Relaxed structures from a DFT study of these cases:
- Cl on Ir's site in Ir (Fm-3m)
- interstitial Cl in Ir (Fm-3m)

They can include metastable forms and reference structures, such as a clean host or a free molecule. Learned potentials proposed many of the starting structures, and made any amorphous part.

A periodic cell (1 Cl and 216 Ir atoms), relaxed in r2SCAN:
217
Lattice="0 11.5368 11.5368 11.5368 0 11.5368 11.5368 11.5368 0" pbc="T T T"
Ir 3.929 3.929 0.004
Ir 9.53 9.53 0.004
Cl 0.961 0.961 0.961
Ir 7.692 5.768 1.925
Ir 5.768 7.692 1.925
Ir 3.845 3.845 3.845
Ir 7.69 3.845 3.845
Ir 5.769 5.769 3.85
Ir 9.614 5.77 3.845
Ir 3.845 7.69 3.845
Ir 7.69 7.69 3.85
Ir 5.77 9.614 3.845
Ir 9.614 9.614 3.845
Ir 3.929 0.004 3.929
Ir 0.004 3.929 3.929
Ir 13.455 9.53 3.929
Ir 11.534 11.534 3.867
Ir 9.53 13.455 3.929
Ir 13.462 13.462 3.867
Ir 7.692 1.925 5.768
Ir 5.769 3.85 5.769
Ir 9.614 3.845 5.77
Ir 3.85 5.769 5.769
Ir 7.692 5.767 5.767
Ir 11.534 5.768 5.768
Ir 1.925 7.692 5.768
Ir 5.767 7.692 5.767
Ir 9.61 7.69 5.769
Ir 3.845 9.614 5.77
Ir 7.69 9.61 5.769
Ir 11.534 9.608 5.78
Ir 15.389 9.607 5.783
Ir 5.768 11.534 5.768
Ir 9.608 11.534 5.78
Ir 13.46 11.537 5.779
Ir 11.537 13.46 5.779
Ir 15.388 13.462 5.78
Ir 9.607 15.389 5.783
Ir 13.462 15.388 5.78
Ir 5.768 1.925 7.692
Ir 3.845 3.845 7.69
Ir 7.69 3.85 7.69
Ir 1.925 5.768 7.692
Ir 5.767 5.767 7.692
Ir 9.61 5.769 7.69
Ir 3.85 7.69 7.69
Ir 7.692 7.692 7.692
Ir 11.534 7.692 7.692
Ir 15.383 7.692 7.692
Ir 5.769 9.61 7.69
Ir 9.614 9.614 7.69
Ir 13.46 9.615 7.698
Ir 17.304 9.613 7.692
Ir 7.692 11.534 7.692
Ir 11.535 11.535 7.698
Ir 15.381 11.536 7.698
Ir 9.615 13.46 7.698
Ir 13.461 13.461 7.698
Ir 7.692 15.383 7.692
Ir 11.536 15.381 7.698
Ir 9.613 17.304 7.692
Ir 9.53 0.004 9.53
Ir 13.455 3.929 9.53
Ir 0.004 9.53 9.53
Ir 3.929 13.455 9.53
Ir 5.77 3.845 9.614
Ir 9.614 3.845 9.614
Ir 3.845 5.77 9.614
Ir 7.69 5.769 9.61
Ir 11.534 5.78 9.608
Ir 15.389 5.783 9.607
Ir 5.769 7.69 9.61
Ir 9.614 7.69 9.614
Ir 13.46 7.698 9.615
Ir 17.304 7.692 9.613
Ir 3.845 9.614 9.614
Ir 7.69 9.614 9.614
Ir 11.536 9.615 9.615
Ir 15.381 9.616 9.616
Ir 19.214 9.607 9.607
Ir 5.78 11.534 9.608
Ir 9.615 11.536 9.615
Ir 13.459 11.538 9.616
Ir 17.299 11.536 9.615
Ir 7.698 13.46 9.615
Ir 11.538 13.459 9.616
Ir 15.382 13.46 9.615
Ir 19.217 13.462 9.608
Ir 5.783 15.389 9.607
Ir 9.616 15.381 9.616
Ir 13.46 15.382 9.615
Ir 7.692 17.304 9.613
Ir 11.536 17.299 9.615
Ir 9.607 19.214 9.607
Ir 13.462 19.217 9.608
Ir 11.534 3.867 11.534
Ir 5.768 5.768 11.534
Ir 9.608 5.78 11.534
Ir 13.46 5.779 11.537
Ir 7.692 7.692 11.534
Ir 11.535 7.698 11.535
Ir 15.381 7.698 11.536
Ir 5.78 9.608 11.534
Ir 9.615 9.615 11.536
Ir 13.459 9.616 11.538
Ir 17.299 9.615 11.536
Ir 3.867 11.534 11.534
Ir 7.698 11.535 11.535
Ir 11.537 11.537 11.537
Ir 15.381 11.538 11.538
Ir 19.218 11.537 11.537
Ir 5.779 13.46 11.537
Ir 9.616 13.459 11.538
Ir 13.459 13.459 11.537
Ir 17.299 13.461 11.535
Ir 21.129 13.462 11.534
Ir 7.698 15.381 11.536
Ir 11.538 15.381 11.538
Ir 15.382 15.382 11.536
Ir 19.217 15.388 11.534
Ir 9.615 17.299 11.536
Ir 13.461 17.299 11.535
Ir 11.537 19.218 11.537
Ir 15.388 19.217 11.534
Ir 13.462 21.129 11.534
Ir 9.53 3.929 13.455
Ir 13.462 3.867 13.462
Ir 11.537 5.779 13.46
Ir 15.388 5.78 13.462
Ir 9.615 7.698 13.46
Ir 13.461 7.698 13.461
Ir 3.929 9.53 13.455
Ir 7.698 9.615 13.46
Ir 11.538 9.616 13.459
Ir 15.382 9.615 13.46
Ir 19.217 9.608 13.462
Ir 5.779 11.537 13.46
Ir 9.616 11.538 13.459
Ir 13.459 11.537 13.459
Ir 17.299 11.535 13.461
Ir 21.129 11.534 13.462
Ir 3.867 13.462 13.462
Ir 7.698 13.461 13.461
Ir 11.537 13.459 13.459
Ir 15.381 13.459 13.459
Ir 19.218 13.46 13.46
Ir 5.78 15.388 13.462
Ir 9.615 15.382 13.46
Ir 13.459 15.381 13.459
Ir 17.299 15.381 13.46
Ir 11.535 17.299 13.461
Ir 15.381 17.299 13.46
Ir 19.211 17.323 13.462
Ir 9.608 19.217 13.462
Ir 13.46 19.218 13.46
Ir 17.323 19.211 13.462
Ir 11.534 21.129 13.462
Ir 22.84 13.694 13.694
Ir 13.694 22.84 13.694
Ir 9.607 5.783 15.389
Ir 13.462 5.78 15.388
Ir 7.692 7.692 15.383
Ir 11.536 7.698 15.381
Ir 5.783 9.607 15.389
Ir 9.616 9.616 15.381
Ir 13.46 9.615 15.382
Ir 7.698 11.536 15.381
Ir 11.538 11.538 15.381
Ir 15.382 11.536 15.382
Ir 19.217 11.534 15.388
Ir 5.78 13.462 15.388
Ir 9.615 13.46 15.382
Ir 13.459 13.459 15.381
Ir 17.299 13.46 15.381
Ir 11.536 15.382 15.382
Ir 15.381 15.381 15.381
Ir 19.214 15.389 15.389
Ir 13.46 17.299 15.381
Ir 17.304 17.304 15.383
Ir 11.534 19.217 15.388
Ir 15.389 19.214 15.389
Ir 9.613 7.692 17.304
Ir 7.692 9.613 17.304
Ir 11.536 9.615 17.299
Ir 9.615 11.536 17.299
Ir 13.461 11.535 17.299
Ir 11.535 13.461 17.299
Ir 15.381 13.46 17.299
Ir 19.211 13.462 17.323
Ir 13.46 15.381 17.299
Ir 17.304 15.383 17.304
Ir 15.383 17.304 17.304
Ir 19.225 17.308 17.308
Ir 23.071 17.323 17.323
Ir 13.462 19.211 17.323
Ir 17.308 19.225 17.308
Ir 17.323 23.071 17.323
Ir 9.607 9.607 19.214
Ir 13.462 9.608 19.217
Ir 11.537 11.537 19.218
Ir 15.389 11.534 19.217
Ir 9.608 13.462 19.217
Ir 13.46 13.46 19.218
Ir 17.323 13.462 19.211
Ir 11.534 15.389 19.217
Ir 15.389 15.389 19.214
Ir 13.462 17.323 19.211
Ir 17.308 17.308 19.225
Ir 19.225 19.225 19.225
Ir 23.071 19.211 19.211
Ir 19.211 23.071 19.211
Ir 13.462 11.534 21.129
Ir 11.534 13.462 21.129
Ir 13.694 13.694 22.84
Ir 22.84 22.84 22.84
Ir 17.323 17.323 23.071
Ir 19.211 19.211 23.071

A periodic cell (1 Cl and 216 Ir atoms), relaxed in r2SCAN:
217
Lattice="0 11.5368 11.5368 11.5368 0 11.5368 11.5368 11.5368 0" pbc="T T T"
Ir 7.691 7.691 0.001
Cl 1.923 1.923 1.923
Ir 5.778 5.778 3.85
Ir 9.615 5.768 3.845
Ir 7.691 7.691 3.845
Ir 5.768 9.615 3.845
Ir 9.605 9.605 3.85
Ir 3.86 3.86 3.86
Ir 7.703 3.851 3.851
Ir 3.851 7.703 3.851
Ir 11.532 7.68 3.851
Ir 7.68 11.532 3.851
Ir 11.522 11.522 3.86
Ir 13.46 13.46 4.113
Ir 5.778 3.85 5.778
Ir 9.615 3.845 5.768
Ir 3.85 5.778 5.778
Ir 7.692 5.77 5.77
Ir 11.537 5.768 5.768
Ir 5.77 7.692 5.77
Ir 9.613 7.69 5.77
Ir 3.845 9.615 5.768
Ir 7.69 9.613 5.77
Ir 11.533 9.605 5.778
Ir 5.768 11.537 5.768
Ir 9.605 11.533 5.778
Ir 13.46 11.5 5.808
Ir 11.5 13.46 5.808
Ir 15.419 13.46 5.808
Ir 13.46 15.419 5.808
Ir 7.691 0.001 7.691
Ir 7.691 3.845 7.691
Ir 3.851 3.851 7.703
Ir 11.532 3.851 7.68
Ir 5.77 5.77 7.692
Ir 9.613 5.77 7.69
Ir 0.001 7.691 7.691
Ir 3.845 7.691 7.691
Ir 7.691 7.691 7.691
Ir 11.538 7.691 7.691
Ir 15.382 7.691 7.691
Ir 5.77 9.613 7.69
Ir 9.613 9.613 7.692
Ir 13.46 9.613 7.697
Ir 17.307 9.613 7.692
Ir 3.851 11.532 7.68
Ir 7.691 11.538 7.691
Ir 11.532 11.532 7.703
Ir 15.388 11.532 7.703
Ir 9.613 13.46 7.697
Ir 13.46 13.46 7.707
Ir 17.306 13.46 7.697
Ir 7.691 15.382 7.691
Ir 11.532 15.388 7.703
Ir 9.613 17.307 7.692
Ir 13.46 17.306 7.697
Ir 5.768 3.845 9.615
Ir 9.605 3.85 9.605
Ir 3.845 5.768 9.615
Ir 7.69 5.77 9.613
Ir 11.533 5.778 9.605
Ir 5.77 7.69 9.613
Ir 9.613 7.692 9.613
Ir 13.46 7.697 9.613
Ir 17.307 7.692 9.613
Ir 3.85 9.605 9.605
Ir 7.692 9.613 9.613
Ir 11.537 9.615 9.615
Ir 15.382 9.615 9.615
Ir 19.227 9.613 9.613
Ir 5.778 11.533 9.605
Ir 9.615 11.537 9.615
Ir 13.46 11.537 9.618
Ir 17.304 11.537 9.615
Ir 7.697 13.46 9.613
Ir 11.537 13.46 9.618
Ir 15.382 13.46 9.618
Ir 19.222 13.46 9.613
Ir 9.615 15.382 9.615
Ir 13.46 15.382 9.618
Ir 7.692 17.307 9.613
Ir 11.537 17.304 9.615
Ir 9.613 19.227 9.613
Ir 13.46 19.222 9.613
Ir 7.68 3.851 11.532
Ir 11.522 3.86 11.522
Ir 5.768 5.768 11.537
Ir 9.605 5.778 11.533
Ir 13.46 5.808 11.5
Ir 3.851 7.68 11.532
Ir 7.691 7.691 11.538
Ir 11.532 7.703 11.532
Ir 15.388 7.703 11.532
Ir 5.778 9.605 11.533
Ir 9.615 9.615 11.537
Ir 13.46 9.618 11.537
Ir 17.304 9.615 11.537
Ir 3.86 11.522 11.522
Ir 7.703 11.532 11.532
Ir 11.538 11.538 11.538
Ir 15.381 11.538 11.538
Ir 19.216 11.532 11.532
Ir 5.808 13.46 11.5
Ir 9.618 13.46 11.537
Ir 13.46 13.46 11.538
Ir 17.301 13.46 11.537
Ir 21.111 13.46 11.5
Ir 7.703 15.388 11.532
Ir 11.538 15.381 11.538
Ir 15.381 15.381 11.538
Ir 9.615 17.304 11.537
Ir 13.46 17.301 11.537
Ir 11.532 19.216 11.532
Ir 13.46 21.111 11.5
Ir 13.46 4.113 13.46
Ir 11.5 5.808 13.46
Ir 15.419 5.808 13.46
Ir 9.613 7.697 13.46
Ir 13.46 7.707 13.46
Ir 17.306 7.697 13.46
Ir 7.697 9.613 13.46
Ir 11.537 9.618 13.46
Ir 15.382 9.618 13.46
Ir 19.222 9.613 13.46
Ir 5.808 11.5 13.46
Ir 9.618 11.537 13.46
Ir 13.46 11.538 13.46
Ir 17.301 11.537 13.46
Ir 21.111 11.5 13.46
Ir 4.113 13.46 13.46
Ir 7.707 13.46 13.46
Ir 11.538 13.46 13.46
Ir 15.381 13.46 13.46
Ir 19.212 13.46 13.46
Ir 22.806 13.46 13.46
Ir 5.808 15.419 13.46
Ir 9.618 15.382 13.46
Ir 13.46 15.381 13.46
Ir 17.301 15.382 13.46
Ir 21.111 15.419 13.46
Ir 7.697 17.306 13.46
Ir 11.537 17.301 13.46
Ir 15.382 17.301 13.46
Ir 19.222 17.306 13.46
Ir 9.613 19.222 13.46
Ir 13.46 19.212 13.46
Ir 17.306 19.222 13.46
Ir 11.5 21.111 13.46
Ir 15.419 21.111 13.46
Ir 13.46 22.806 13.46
Ir 13.46 5.808 15.419
Ir 7.691 7.691 15.382
Ir 11.532 7.703 15.388
Ir 9.615 9.615 15.382
Ir 13.46 9.618 15.382
Ir 7.703 11.532 15.388
Ir 11.538 11.538 15.381
Ir 15.381 11.538 15.381
Ir 5.808 13.46 15.419
Ir 9.618 13.46 15.382
Ir 13.46 13.46 15.381
Ir 17.301 13.46 15.382
Ir 21.111 13.46 15.419
Ir 11.538 15.381 15.381
Ir 15.381 15.381 15.381
Ir 19.216 15.388 15.388
Ir 23.059 15.397 15.397
Ir 13.46 17.301 15.382
Ir 17.304 17.304 15.382
Ir 21.141 17.315 15.386
Ir 15.388 19.216 15.388
Ir 13.46 21.111 15.419
Ir 17.315 21.141 15.386
Ir 15.397 23.059 15.397
Ir 9.613 7.692 17.307
Ir 13.46 7.697 17.306
Ir 7.692 9.613 17.307
Ir 11.537 9.615 17.304
Ir 9.615 11.537 17.304
Ir 13.46 11.537 17.301
Ir 7.697 13.46 17.306
Ir 11.537 13.46 17.301
Ir 15.382 13.46 17.301
Ir 19.222 13.46 17.306
Ir 13.46 15.382 17.301
Ir 17.304 15.382 17.304
Ir 21.141 15.386 17.315
Ir 15.382 17.304 17.304
Ir 19.227 17.307 17.307
Ir 23.07 17.315 17.315
Ir 13.46 19.222 17.306
Ir 17.307 19.227 17.307
Ir 15.386 21.141 17.315
Ir 17.315 23.07 17.315
Ir 9.613 9.613 19.227
Ir 13.46 9.613 19.222
Ir 11.532 11.532 19.216
Ir 9.613 13.46 19.222
Ir 13.46 13.46 19.212
Ir 17.306 13.46 19.222
Ir 15.388 15.388 19.216
Ir 13.46 17.306 19.222
Ir 17.307 17.307 19.227
Ir 19.228 19.228 19.228
Ir 13.46 11.5 21.111
Ir 11.5 13.46 21.111
Ir 15.419 13.46 21.111
Ir 13.46 15.419 21.111
Ir 17.315 15.386 21.141
Ir 15.386 17.315 21.141
Ir 23.07 21.141 21.141
Ir 21.141 23.07 21.141
Ir 13.46 13.46 22.806
Ir 15.397 15.397 23.059
Ir 17.315 17.315 23.07
Ir 21.141 21.141 23.07
Ir 23.059 23.059 23.059

A periodic cell (1 Cl and 215 Ir atoms), relaxed in r2SCAN:
216
Lattice="0 11.5368 11.5368 11.5368 0 11.5368 11.5368 11.5368 0" pbc="T T T"
Ir 3.849 3.849 -0.001
Ir 5.782 5.782 0.001
Ir 7.689 7.689 0.003
Ir 9.615 9.615 -0.001
Cl 0.352 0.352 0.352
Ir 3.856 1.928 1.928
Ir 1.928 3.856 1.928
Ir 7.69 5.764 1.925
Ir 5.764 7.69 1.925
Ir 9.613 7.69 1.924
Ir 7.69 9.613 1.924
Ir 3.849 -0.001 3.849
Ir -0.001 3.849 3.849
Ir 3.846 3.846 3.846
Ir 7.689 3.844 3.844
Ir 5.767 5.767 3.845
Ir 9.611 5.764 3.847
Ir 3.844 7.689 3.844
Ir 7.689 7.689 3.844
Ir 5.764 9.611 3.847
Ir 11.526 11.526 3.841
Ir 1.928 1.928 3.856
Ir 11.537 7.679 3.857
Ir 9.607 9.607 3.853
Ir 13.463 9.602 3.861
Ir 7.679 11.537 3.857
Ir 9.602 13.463 3.861
Ir 5.782 0.001 5.782
Ir 7.69 1.925 5.764
Ir 5.767 3.845 5.767
Ir 9.611 3.847 5.764
Ir 0.001 5.782 5.782
Ir 3.845 5.767 5.767
Ir 7.689 5.767 5.767
Ir 11.539 5.769 5.769
Ir 1.925 7.69 5.764
Ir 5.767 7.689 5.767
Ir 9.61 7.687 5.77
Ir 13.463 7.692 5.77
Ir 3.847 9.611 5.764
Ir 7.687 9.61 5.77
Ir 11.534 9.612 5.771
Ir 15.387 9.614 5.774
Ir 5.769 11.539 5.769
Ir 9.612 11.534 5.771
Ir 13.457 11.535 5.771
Ir 7.692 13.463 5.77
Ir 11.535 13.457 5.771
Ir 15.381 13.456 5.766
Ir 9.614 15.387 5.774
Ir 13.456 15.381 5.766
Ir 7.689 0.003 7.689
Ir 5.764 1.925 7.69
Ir 9.613 1.924 7.69
Ir 3.844 3.844 7.689
Ir 7.689 3.844 7.689
Ir 11.537 3.857 7.679
Ir 1.925 5.764 7.69
Ir 5.767 5.767 7.689
Ir 9.61 5.77 7.687
Ir 13.463 5.77 7.692
Ir 0.003 7.689 7.689
Ir 3.844 7.689 7.689
Ir 7.691 7.691 7.691
Ir 11.536 7.692 7.692
Ir 15.382 7.691 7.691
Ir 1.924 9.613 7.69
Ir 5.77 9.61 7.687
Ir 9.614 9.614 7.691
Ir 13.459 9.614 7.693
Ir 17.306 9.613 7.692
Ir 3.857 11.537 7.679
Ir 7.692 11.536 7.692
Ir 11.536 11.536 7.693
Ir 15.382 11.536 7.692
Ir 5.77 13.463 7.692
Ir 9.614 13.459 7.693
Ir 13.459 13.459 7.691
Ir 7.691 15.382 7.691
Ir 11.536 15.382 7.692
Ir 9.613 17.306 7.692
Ir 9.615 -0.001 9.615
Ir 7.69 1.924 9.613
Ir 5.764 3.847 9.611
Ir 9.607 3.853 9.607
Ir 13.463 3.861 9.602
Ir 3.847 5.764 9.611
Ir 7.687 5.77 9.61
Ir 11.534 5.771 9.612
Ir 15.387 5.774 9.614
Ir 1.924 7.69 9.613
Ir 5.77 7.687 9.61
Ir 9.614 7.691 9.614
Ir 13.459 7.693 9.614
Ir 17.306 7.692 9.613
Ir -0.001 9.615 9.615
Ir 3.853 9.607 9.607
Ir 7.691 9.614 9.614
Ir 11.536 9.614 9.614
Ir 15.384 9.615 9.615
Ir 19.233 9.616 9.616
Ir 5.771 11.534 9.612
Ir 9.614 11.536 9.614
Ir 13.459 11.536 9.614
Ir 17.306 11.537 9.614
Ir 3.861 13.463 9.602
Ir 7.693 13.459 9.614
Ir 11.536 13.459 9.614
Ir 15.382 13.459 9.614
Ir 5.774 15.387 9.614
Ir 9.615 15.384 9.615
Ir 13.459 15.382 9.614
Ir 7.692 17.306 9.613
Ir 11.537 17.306 9.614
Ir 9.616 19.233 9.616
Ir 11.526 3.841 11.526
Ir 7.679 3.857 11.537
Ir 5.769 5.769 11.539
Ir 9.612 5.771 11.534
Ir 13.457 5.771 11.535
Ir 3.857 7.679 11.537
Ir 7.692 7.692 11.536
Ir 11.536 7.693 11.536
Ir 15.382 7.692 11.536
Ir 5.771 9.612 11.534
Ir 9.614 9.614 11.536
Ir 13.459 9.614 11.536
Ir 17.306 9.614 11.537
Ir 3.841 11.526 11.526
Ir 7.693 11.536 11.536
Ir 11.537 11.537 11.537
Ir 15.382 11.537 11.537
Ir 19.25 11.532 11.532
Ir 5.771 13.457 11.535
Ir 9.614 13.459 11.536
Ir 13.459 13.459 11.536
Ir 17.304 13.459 11.536
Ir 21.103 13.485 11.518
Ir 7.692 15.382 11.536
Ir 11.537 15.382 11.537
Ir 15.381 15.381 11.537
Ir 9.614 17.306 11.537
Ir 13.459 17.304 11.536
Ir 11.532 19.25 11.532
Ir 13.485 21.103 11.518
Ir 9.602 3.861 13.463
Ir 7.692 5.77 13.463
Ir 11.535 5.771 13.457
Ir 15.381 5.766 13.456
Ir 5.77 7.692 13.463
Ir 9.614 7.693 13.459
Ir 13.459 7.691 13.459
Ir 3.861 9.602 13.463
Ir 7.693 9.614 13.459
Ir 11.536 9.614 13.459
Ir 15.382 9.614 13.459
Ir 5.771 11.535 13.457
Ir 9.614 11.536 13.459
Ir 13.459 11.536 13.459
Ir 17.304 11.536 13.459
Ir 21.103 11.518 13.485
Ir 7.691 13.459 13.459
Ir 11.536 13.459 13.459
Ir 15.382 13.459 13.459
Ir 19.224 13.462 13.462
Ir 23.009 13.51 13.51
Ir 5.766 15.381 13.456
Ir 9.614 15.382 13.459
Ir 13.459 15.382 13.459
Ir 17.302 15.382 13.461
Ir 11.536 17.304 13.459
Ir 15.382 17.302 13.461
Ir 13.462 19.224 13.462
Ir 11.518 21.103 13.485
Ir 13.51 23.009 13.51
Ir 9.614 5.774 15.387
Ir 13.456 5.766 15.381
Ir 7.691 7.691 15.382
Ir 11.536 7.692 15.382
Ir 5.774 9.614 15.387
Ir 9.615 9.615 15.384
Ir 13.459 9.614 15.382
Ir 7.692 11.536 15.382
Ir 11.537 11.537 15.382
Ir 15.381 11.537 15.381
Ir 5.766 13.456 15.381
Ir 9.614 13.459 15.382
Ir 13.459 13.459 15.382
Ir 17.302 13.461 15.382
Ir 11.537 15.381 15.381
Ir 15.383 15.383 15.383
Ir 19.224 15.386 15.386
Ir 13.461 17.302 15.382
Ir 17.305 17.305 15.384
Ir 15.386 19.224 15.386
Ir 9.613 7.692 17.306
Ir 7.692 9.613 17.306
Ir 11.537 9.614 17.306
Ir 9.614 11.537 17.306
Ir 13.459 11.536 17.304
Ir 11.536 13.459 17.304
Ir 15.382 13.461 17.302
Ir 13.461 15.382 17.302
Ir 17.305 15.384 17.305
Ir 15.384 17.305 17.305
Ir 19.228 17.307 17.307
Ir 17.307 19.228 17.307
Ir 9.616 9.616 19.233
Ir 13.462 13.462 19.224
Ir 15.386 15.386 19.224
Ir 17.307 17.307 19.228
Ir 19.232 19.232 19.232
Ir 11.532 11.532 19.25
Ir 13.485 11.518 21.103
Ir 11.518 13.485 21.103
Ir 13.51 13.51 23.009
